Relaxed structures: CsSr2AsCl2

One point defect at a time was put into CsSr2AsCl2: As vacancy; Sr-on-Cs antisite. The perfect cell has 24 atoms. Its lattice was held, and the atoms relaxed.

A neutral As vacancy in CsSr2AsCl2 (P-6m2), 24-atom cell, spin-polarized, relaxed in PBEsol (Quantum ESPRESSO):
{"group": "P-6m2", "cell": {"a": 8.767, "c": 11.933}, "sites": [["As", "3j", 0.0015, 0.5008, 0], ["Cl", "2h", "1/3", "2/3", 0.2992], ["Cl", "6n", 0.3297, 0.1648, 0.2986], ["Cs", "1f", "2/3", "1/3", 0.5], ["Cs", "3k", 0.1652, 0.3305, 0.5], ["Sr", "2i", "2/3", "1/3", 0.1451], ["Sr", "6n", 0.1698, 0.3395, 0.1475]]}

A neutral Sr-on-Cs antisite in CsSr2AsCl2 (P-6m2), 24-atom cell, relaxed in PBEsol (Quantum ESPRESSO):
{"group": "P-6m2", "cell": {"a": 8.767, "c": 11.933}, "sites": [["As", "1c", "1/3", "2/3", 0], ["As", "3j", 0.3336, 0.1668, 0], ["Cl", "2i", "2/3", "1/3", 0.3013], ["Cl", "6n", 0.1464, 0.2928, 0.3279], ["Cs", "3k", 0.5048, 0.0095, 0.5], ["Sr", "1b", 0, 0, 0.5], ["Sr", "2g", 0, 0, 0.1457], ["Sr", "6n", 0.5024, 0.0049, 0.1433]]}
